Relaxed structures: amorphous Ge43Sn14Se43

A learned potential made each cell by melting and quenching, and DFT then relaxed it at 0 K.

A cell of the glass, with its volume free (43 Ge, 43 Se and 14 Sn atoms), relaxed in r2SCAN+rVV10:
100
Lattice="13.8059 0 0 0 13.8059 0 0 0 13.8059" pbc="T T T"
Sn 2.691 13.77 0.01
Ge 0.289 3.672 0.092
Se 8.106 11.929 0.34
Se 4.464 11.732 0.561
Ge 6.104 1.562 0.699
Sn 9.478 4.086 0.664
Se 1.688 9.304 0.742
Se 12.46 11.06 0.735
Se 10.061 1.461 0.77
Se 5.996 8.502 0.871
Sn 12.964 8.332 1.112
Se 3.799 2.055 1.295
Se 9.83 8.146 1.486
Ge 6.23 12.93 1.662
Sn 12.434 0.566 1.916
Se 4.361 5.267 1.979
Se 7.246 3.072 2.32
Se 1.272 13.078 2.274
Ge 7.86 9.039 2.486
Ge 0.784 3.841 2.59
Ge 5.168 7.306 2.866
Se 1.108 6.214 2.969
Ge 10.869 5.255 3.062
Se 12.4 3.203 3.379
Ge 7.257 11.394 3.362
Se 9.318 12.73 3.391
Sn 9.105 1.788 3.778
Se 3.545 8.763 3.773
Ge 4.729 3.571 3.939
Se 7.223 7.301 4.042
Ge 12.826 6.613 4.188
Se 4.269 13.487 4.166
Ge 1.916 0.39 4.318
Ge 2.298 2.884 4.308
Se 13.173 9.017 4.626
Se 9.494 4.969 5.111
Se 11.948 0.028 5.417
Sn 2.602 6.972 5.542
Se 4.842 5.459 5.619
Sn 10.134 9.51 5.598
Se 6.801 10.813 5.609
Sn 4.073 10.996 5.696
Ge 9.93 12.279 5.693
Ge 4.894 1.242 6.083
Se 7.4 1.397 6.078
Ge 0.539 12.824 6.093
Ge 13.238 5.415 6.308
Ge 1.313 3.826 6.5
Ge 11.114 4.249 6.684
Ge 11.393 1.799 7.04
Ge 13.601 9.055 7.055
Ge 8.525 13.491 7.429
Ge 5.104 3.894 7.608
Se 4.858 8.617 7.613
Ge 13.683 2.237 7.707
Se 11.726 10.422 7.72
Se 8.537 8.414 7.776
Se 1.598 10.406 7.806
Se 4.568 13.103 7.78
Se 1.149 0.283 8.155
Ge 13.456 6.927 8.214
Ge 6.714 11.967 8.33
Ge 2.774 4.427 8.516
Se 7.114 5.287 8.474
Ge 10.041 1.018 8.982
Ge 2.937 8.754 9.018
Ge 10.695 4.691 9.14
Ge 10.376 9.005 9.205
Ge 6.594 9.439 9.245
Ge 8.521 3.328 9.346
Ge 1.818 6.567 9.286
Se 13.002 3.569 9.745
Ge 11.667 6.93 9.95
Se 12.043 13.484 9.99
Se 9.208 10.957 10.056
Ge 6.845 6.976 10.236
Se 4.709 2.282 10.42
Ge 2.169 2.813 10.438
Sn 3.757 13.517 10.511
Se 6.406 12.879 10.74
Se 3.474 9.823 11.116
Se 13.522 9.771 11.18
Ge 10.489 12.474 11.513
Sn 11.542 2.038 11.595
Se 5.189 5.884 11.654
Ge 1.445 6.708 11.702
Se 8.854 6.747 11.733
Se 8.118 3.328 11.794
Ge 12.887 7.379 12.192
Ge 11.467 10.417 12.406
Sn 6.242 10.676 12.38
Ge 5.736 3.367 12.451
Se 2.14 4.443 12.481
Sn 8.409 0.353 12.553
Ge 3.248 7.998 12.928
Sn 9.056 9.192 12.871
Ge 0.837 11.098 13.108
Se 13.727 1.368 13.313
Se 12.109 4.806 13.292
Sn 6.934 5.993 13.789

A cell of the glass, with its volume free (43 Ge, 43 Se and 14 Sn atoms), relaxed in r2SCAN+rVV10:
100
Lattice="13.8013 0 0 0 13.8013 0 0 0 13.8013" pbc="T T T"
Sn 11.134 2.486 0.102
Ge 10.86 6.359 0.088
Ge 0.16 9.156 0.054
Se 6.333 6.707 0.213
Ge 2.326 5.991 0.267
Se 2.757 13.205 0.386
Ge 11.227 8.776 0.816
Sn 11.32 11.673 0.939
Ge 8.56 6.384 1.074
Se 12.292 4.814 1.194
Se 12.592 0.306 1.316
Ge 3.66 4.16 1.271
Ge 6.213 11.538 1.386
Se 8.694 8.833 1.55
Ge 3.756 11.123 1.456
Ge 6.447 0.197 1.773
Se 1.526 3.091 1.867
Se 1.147 7.324 1.89
Se 9.694 2.378 2.599
Sn 1.567 0.366 2.688
Se 0.59 11.096 2.676
Se 4.476 1.08 2.985
Ge 11.218 0.726 3.221
Se 11.819 8.165 3.172
Se 8.556 5.694 3.385
Ge 4.429 4.388 3.617
Se 4.6 6.881 3.722
Se 6.773 11.287 3.742
Ge 2.42 8.221 3.816
Ge 2.708 10.74 3.83
Se 9.936 12.642 3.781
Sn 11.145 4.4 3.948
Ge 12.305 10.592 3.895
Ge 9.316 8.134 3.959
Ge 7.675 13.568 4.025
Se 12.984 1.751 4.466
Sn 2.08 3.401 4.598
Ge 6.519 3.389 4.707
Se 0.213 5.225 4.65
Ge 4.592 13.636 5.244
Se 1.998 13.762 5.901
Ge 5.168 6.82 6.106
Se 1.299 8.254 6.079
Ge 13.555 10.222 6.054
Se 9.759 10.207 6.261
Se 5.123 2.012 6.414
Ge 2.027 11.312 6.449
Se 10.122 2.992 6.535
Se 6.85 5.17 6.5
Se 11.561 6.984 6.461
Se 5.785 8.996 6.541
Ge 12.094 1.72 6.692
Sn 7.823 0.579 6.864
Ge 0.15 6.061 6.946
Se 3.294 5.901 7.237
Se 12.069 13.163 7.154
Ge 2.534 2.048 7.337
Ge 11.694 9.246 7.525
Ge 9.712 12.388 7.461
Sn 8.098 8.516 7.884
Sn 9.893 5.499 8.105
Se 13.67 2.576 8.236
Se 6.332 12.238 8.185
Sn 4.848 4.206 8.722
Ge 1.736 10.254 8.809
Ge 3.26 0.649 9.505
Se 4.135 9.722 9.515
Sn 13.164 0.3 9.727
Ge 7.466 10.454 9.746
Ge 9.774 11.399 9.725
Se 7.802 2.992 9.767
Se 11.77 4.955 10.008
Ge 5.564 13.65 9.966
Sn 2.795 7.259 10.147
Se 5.535 6.481 10.158
Ge 1.998 12.441 10.207
Se 2.151 4.33 10.28
Sn 11.788 9.533 10.337
Se 10.971 1.436 10.715
Se 9.528 8.092 10.96
Ge 7.406 1.007 11.083
Ge 9.502 13.427 11.056
Ge 2.834 2.292 11.372
Ge 10.271 5.903 11.541
Ge 3.523 10.971 11.48
Ge 8.197 4.486 11.61
Se 13.641 7.585 11.915
Se 5.456 12.361 12.064
Ge 5.957 5.212 12.157
Se 0.6 1.656 12.262
Ge 1.04 13.041 12.415
Sn 0.305 5 12.478
Se 12.956 11.564 12.497
Sn 7.51 10.508 12.788
Se 3.655 7.685 12.856
Ge 4.61 3.16 12.988
Ge 6.561 1.647 13.393
Se 9.149 12.749 13.406
Ge 2.613 9.766 13.48
Se 8.332 3.332 13.717

A cell of the glass, with its volume free (43 Ge, 43 Se and 14 Sn atoms), relaxed in r2SCAN+rVV10:
100
Lattice="13.8315 0 0 0 13.8315 0 0 0 13.8315" pbc="T T T"
Ge 11.653 12.2 0.074
Se 9.324 12.516 0.072
Ge 0.727 1.514 0.876
Ge 2.649 5.654 0.882
Sn 6.843 8.77 0.869
Se 7.001 5.879 0.969
Ge 12.671 4.94 1.318
Se 9.568 8.4 1.314
Ge 8.764 4.31 1.487
Se 4.196 0.27 1.804
Se 7.094 2.485 1.797
Sn 1.566 10.41 1.793
Ge 1.821 13.303 1.757
Se 6.812 11.342 2.047
Se 3.174 3.786 2.216
Se 10.898 1.64 2.275
Se 12.116 11.302 2.301
Ge 13.065 2.729 2.382
Se 2.748 7.517 2.37
Se 12.544 7.006 2.544
Ge 9.682 10.598 2.887
Sn 5.701 4.51 3.36
Se 6.515 7.922 3.445
Se 9.289 5.112 3.617
Ge 0.817 6.961 3.655
Ge 5.645 13.584 3.856
Ge 6.061 10.137 4.054
Se 3.565 10.26 4.053
Sn 11.772 13.492 4.107
Se 1.272 13.223 4.221
Sn 9.446 2.545 4.462
Se 9.143 13.107 4.524
Ge 13.567 2.8 4.745
Ge 3.522 12.562 4.815
Se 5.288 2.034 4.956
Se 0.553 8.94 5.024
Ge 10.482 9.134 5.006
Ge 0.951 4.946 5.06
Ge 1.198 1.269 5.952
Se 3.128 4.896 6.011
Se 11.582 2.692 6.055
Ge 12.469 7.932 6.14
Se 8.569 8.18 6.159
Se 11.496 10.91 6.433
Ge 7.363 1.923 6.495
Sn 6.206 11.614 6.451
Ge 3.355 2.468 6.659
Se 13.267 5.71 6.804
Se 6.903 4.25 7.206
Se 4.807 9.112 7.205
Se 3.444 12.678 7.236
Sn 10.023 13.094 7.198
Ge 13.293 13.696 7.27
Sn 2.039 9.053 7.635
Ge 1.246 11.792 7.785
Se 10.1 5.675 8.151
Se 8.18 11.112 8.164
Ge 9.411 8.014 8.382
Se 1.082 3.204 8.482
Sn 11.924 9.035 8.505
Se 6.076 0.576 8.639
Sn 1.488 6.056 8.61
Se 9.701 2.282 9.051
Sn 3.218 1.377 9.282
Ge 13.529 1.379 9.335
Ge 8.073 4.088 9.288
Ge 5.294 9.234 9.563
Ge 7.272 12.553 9.998
Se 11.336 12.821 10.015
Ge 11.453 5.382 10.121
Ge 7.577 8.09 10.134
Ge 6.416 2.44 10.178
Se 13.169 7.047 10.192
Ge 11.727 2.86 10.303
Ge 12.565 10.826 10.323
Ge 0.997 11.762 10.266
Se 4.334 3.581 10.365
Se 3.144 8.44 10.439
Se 5.09 11.412 10.431
Ge 7.715 5.789 11.135
Ge 0.525 0.074 11.346
Sn 9.321 0.184 11.654
Se 8.463 9.695 11.705
Ge 2.195 10.242 11.877
Ge 10.031 6.049 12.046
Se 2.881 0.215 12.095
Se 6.713 1.193 12.231
Ge 11.043 2.13 12.578
Ge 12.134 10.107 12.597
Ge 5.999 4.916 12.821
Ge 10.234 8.469 12.842
Se 4.013 6.325 12.867
Sn 2.591 2.743 13.045
Se 0.44 9.13 13.21
Ge 12.863 0.519 13.273
Se 0.576 5.369 13.513
Ge 5.42 2.64 13.741
Ge 10.691 4.33 13.729
Se 3.67 10.26 13.825
Sn 5.345 12.412 13.756

A cell of the glass, with its volume free (43 Ge, 43 Se and 14 Sn atoms), relaxed in r2SCAN+rVV10:
100
Lattice="13.7445 0 0 0 13.7445 0 0 0 13.7445" pbc="T T T"
Se 7.566 11.494 0.024
Ge 0.325 11.011 0.211
Se 12.61 0.685 0.43
Sn 9.916 13.46 0.581
Se 10.088 6.227 0.784
Ge 7.472 9.121 0.755
Se 9.012 2.437 0.863
Ge 5.579 12.533 0.873
Ge 1.732 5.81 0.953
Se 0.529 8.847 1.076
Se 1.118 3.319 1.239
Sn 6.934 5.237 1.239
Se 5.148 3.054 1.457
Se 5.074 8.97 1.542
Se 2.511 13.73 1.539
Ge 12.554 3.929 1.706
Ge 0.22 12.81 1.931
Sn 11.809 8.395 1.985
Se 13.358 6.082 2.377
Sn 6.727 0.929 2.648
Ge 5.398 6.89 2.871
Ge 10.4 11.301 2.868
Ge 3.159 5.935 3.004
Se 8.643 9.375 3.043
Ge 4.992 11.498 3.229
Ge 3.677 3.573 3.293
Ge 2.44 11.085 3.345
Se 9.152 13.397 3.438
Ge 1.838 1.843 3.452
Se 11.77 2.984 3.731
Se 8.424 4.655 3.787
Ge 6.697 9.986 4.386
Ge 7.185 2.727 4.631
Sn 13.247 0.067 4.798
Se 5.551 13.396 4.819
Ge 1.984 6.745 5.01
Ge 13.194 6.899 5.106
Se 2.748 9.11 5.093
Ge 5.808 7.774 5.184
Se 11.312 11.487 5.209
Se 5.026 3.535 5.315
Ge 3.464 0.87 5.402
Ge 12.937 4.358 5.418
Se 1.914 12.466 5.381
Ge 7.842 6.256 5.512
Se 1.267 3.201 5.829
Se 9.977 7.429 5.849
Ge 9.365 12.907 5.962
Ge 7.837 10.94 6.322
Ge 10.448 1.536 6.373
Sn 0.375 10.114 6.563
Ge 8.176 2.382 6.883
Se 3.182 6.1 7.032
Ge 9.359 9.238 7.366
Se 11.851 3.764 7.494
Se 8.017 4.849 7.541
Sn 4.337 8.768 7.512
Se 13.256 7.402 7.639
Se 6.019 11.263 7.833
Se 13.419 13.519 7.812
Se 3.401 0.902 7.903
Ge 11.568 10.314 8.084
Ge 4.932 2.909 8.283
Sn 0.992 2.128 8.377
Sn 10.728 6.132 8.387
Ge 11.221 0.509 8.481
Se 6.863 1.341 8.519
Se 2.17 10.468 8.542
Sn 1.134 5.469 8.711
Sn 6.099 6.584 8.654
Se 10.088 12.12 8.899
Se 8.23 8.291 9.329
Sn 7.316 11.04 10.239
Ge 12.393 9.508 10.332
Ge 1.133 9.495 10.444
Se 4.118 3.238 10.684
Ge 11.249 1.436 10.776
Se 1.95 7.218 10.831
Se 5.176 13.026 10.945
Ge 5.635 5.054 11.014
Ge 11.376 3.977 11.099
Se 11.795 7.276 11.05
Se 1.192 13.268 11.211
Se 7.871 4.118 11.438
Se 5.176 9.346 11.376
Se 9.125 0.382 11.488
Se 0.03 3.984 11.5
Ge 12.579 13.427 11.953
Ge 1.956 11.115 12.172
Sn 9.286 7.608 12.3
Ge 12.203 10.916 12.34
Ge 0.099 6.338 12.496
Ge 4.401 11.373 12.547
Ge 7.629 2.009 12.561
Ge 5.259 0.781 12.916
Sn 2.46 1.59 12.946
Ge 3.734 8.096 13.045
Se 4.681 5.823 13.125
Se 10.417 9.819 13.517
Ge 10.774 4.065 13.639

A cell of the glass, with its volume free (43 Ge, 43 Se and 14 Sn atoms), relaxed in r2SCAN+rVV10:
100
Lattice="13.8064 0 0 0 13.8064 0 0 0 13.8064" pbc="T T T"
Ge 3.854 10.772 0.39
Sn 8.694 6.751 0.94
Ge 4.434 7.33 0.879
Se 11.441 7.203 1.114
Sn 7.739 11.534 1.056
Sn 3.553 0.506 1.482
Sn 2.164 4.181 1.618
Sn 0.536 8.077 1.641
Se 12.469 3.17 1.775
Se 6.53 2.38 1.915
Se 1.473 12.222 2.141
Ge 9.188 2.709 2.176
Se 8.643 9.303 2.327
Se 6.106 6.602 2.441
Ge 11.355 11.585 2.399
Se 3.147 8.75 2.721
Se 9.425 12.916 2.662
Se 5.019 11.803 2.881
Se 8.845 5.08 3.175
Ge 13.257 13.04 3.168
Ge 13.546 1.712 3.279
Ge 4.564 4.855 3.253
Se 2.144 1.952 3.408
Se 0.744 5.804 3.406
Ge 11.185 5.5 3.811
Ge 2.913 6.625 4.043
Sn 6.51 9.317 4.023
Ge 2.863 11.129 4.038
Ge 11.522 9.68 4.102
Se 0.17 9.534 4.402
Ge 6.337 13.614 4.391
Ge 10.632 7.56 5.141
Ge 6.069 4.834 5.419
Ge 12.759 2.383 5.496
Se 7.488 11.664 5.467
Ge 12.812 12.694 5.619
Se 7.69 2.26 5.709
Ge 11.198 4.164 5.953
Se 8.492 8.393 6.038
Se 11.299 0.621 6.192
Se 11.363 10.91 6.22
Se 4.575 13.801 6.228
Ge 2.522 7.412 6.307
Se 4.194 3.647 6.611
Ge 0.396 8.653 6.658
Se 0.965 2.292 6.799
Se 4.159 9.067 6.757
Ge 12.064 7.565 7.181
Ge 9.323 3.173 7.276
Se 0.773 12.72 7.306
Sn 5.972 7.11 7.386
Sn 5.614 11.595 7.491
Ge 9.151 12.179 7.544
Ge 2.906 5.371 7.685
Sn 6.069 1.668 7.824
Ge 12.31 5.231 7.847
Se 8.324 5.372 7.797
Ge 0.753 4.281 8.159
Ge 8.839 9.67 8.164
Ge 0.549 10.538 8.347
Ge 10.906 8.664 9.019
Sn 13.239 0.825 9.101
Se 7.219 12.959 9.284
Se 2.75 10.745 9.39
Se 3.568 0.709 9.47
Ge 6.955 8.68 9.474
Se 11.208 12.504 9.477
Se 4.184 6.165 9.587
Ge 9.595 2.71 9.87
Ge 12.391 10.427 9.901
Ge 7.837 4.565 9.99
Ge 11.233 4.618 10.005
Se 0.58 7.419 10.021
Se 1.12 3.307 10.29
Ge 5.391 4.261 10.586
Ge 10.475 6.944 10.725
Ge 2.6 12.718 10.788
Se 8.058 6.922 11.091
Sn 6.746 10.935 11.213
Ge 4.385 2.061 11.28
Sn 2.705 8.392 11.42
Se 0.424 13.275 11.363
Sn 9.534 13.653 11.384
Ge 13.002 3.944 11.638
Se 6.63 1.388 11.9
Ge 13.691 6.278 12.054
Ge 12.842 10.008 12.285
Se 4.41 12.436 12.33
Ge 11.847 7.742 12.664
Se 9.416 10.92 12.679
Se 5.589 4.992 12.899
Se 2.886 2.198 13.115
Se 1.286 10.097 13.06
Sn 13.632 1.852 13.443
Se 11.347 0.149 13.451
Ge 6.956 3.105 13.536
Se 9.285 3.482 13.517
Se 1.813 6.479 13.452
Se 5.623 9.221 13.538
Ge 11.546 11.57 13.704

A cell of the glass, with its volume free (43 Ge, 43 Se and 14 Sn atoms), relaxed in r2SCAN+rVV10:
100
Lattice="13.6722 0 0 0 13.6722 0 0 0 13.6722" pbc="T T T"
Ge 7.935 0.681 0.109
Se 1.925 1.248 0.11
Se 5.457 0.731 0.162
Ge 8.019 9.601 0.337
Se 0.103 11.11 0.336
Sn 12.902 2.97 0.493
Se 11.721 7.024 0.826
Se 5.252 8.035 1.012
Ge 3.817 4.301 1.11
Ge 10.211 3.727 1.246
Sn 10.265 12.322 1.331
Ge 6.252 4.351 1.402
Ge 3.19 6.692 1.496
Ge 10.001 8.545 1.516
Se 3.94 11.267 1.946
Ge 8.819 1.895 2.207
Ge 2.846 2.227 2.151
Se 7.751 11.453 2.157
Sn 1.459 12.605 2.278
Ge 6.646 6.504 2.429
Ge 5.011 1.071 2.533
Se 0.544 4.679 2.703
Sn 0.046 8.845 2.695
Se 13.016 0.996 2.775
Se 11.153 10.181 2.899
Ge 6.712 2.698 3.122
Ge 8.91 7.145 3.126
Ge 10.048 5.017 3.346
Se 2.733 7.912 3.541
Ge 4.97 12.638 3.841
Se 9.491 0.287 3.945
Ge 1.165 2.521 3.984
Ge 12.377 5.165 4.097
Se 0.436 11.008 4.413
Se 3.869 3.994 4.594
Se 5.871 6.815 4.72
Sn 8.975 10.887 4.707
Ge 11.695 0.845 4.767
Sn 5.334 9.734 4.933
Se 2.833 13.644 4.859
Ge 7.95 8.265 5.05
Se 12.851 7.303 5.104
Ge 6.066 3.344 5.408
Se 9.485 3.938 5.446
Ge 1.592 6.723 5.507
Ge 11.808 3.234 5.647
Sn 2.632 11.048 5.885
Se 5.861 0.945 6.268
Se 11.457 10.348 6.487
Ge 11.789 12.746 6.64
Sn 2.375 4.213 6.811
Se 9.285 7.502 6.825
Sn 6.932 5.325 7.192
Se 1.896 8.48 7.203
Se 7.85 11.445 7.325
Sn 3.301 1.233 7.51
Se 5.754 8.872 7.482
Ge 9.464 13.225 7.657
Se 12.76 3.566 7.792
Ge 7.434 0.911 8.098
Se 2.091 12.429 8.224
Se 4.357 5.351 8.348
Ge 13.367 12.957 8.561
Se 7.986 3.148 8.672
Se 12.171 7.586 8.737
Ge 3.806 7.969 8.766
Sn 8.332 9.082 8.848
Ge 11.119 9.817 8.886
Ge 10.503 5.473 9.157
Ge 12.883 1.636 9.309
Ge 6.064 13.015 9.587
Ge 4.402 10.7 9.926
Se 1.113 5.713 10.018
Se 10.108 13.118 10.018
Se 4.634 1.282 10.107
Se 8.292 6.554 10.064
Se 1.319 2.083 10.334
Ge 12.646 11.313 10.432
Sn 5.969 3.676 10.527
Se 1.049 9.677 10.547
Ge 10.738 1.935 10.666
Ge 13.322 7.576 10.951
Se 6.284 9.532 11.138
Se 11.283 4.895 11.455
Ge 3.047 6.741 11.568
Sn 7.934 12.523 11.682
Ge 0.851 4.01 11.842
Se 3.473 12.055 11.901
Se 8.07 2.528 12.167
Ge 5.765 7.283 12.215
Ge 10.975 7.278 12.163
Sn 0.329 13.215 12.186
Se 3.398 4.275 12.348
Ge 8.305 6.879 12.518
Se 9.666 10.772 12.58
Se 11.663 0.877 12.755
Ge 2.104 9.966 12.887
Ge 8.249 4.525 13.559
Se 1.455 7.116 13.58
Ge 5.328 11.852 13.575
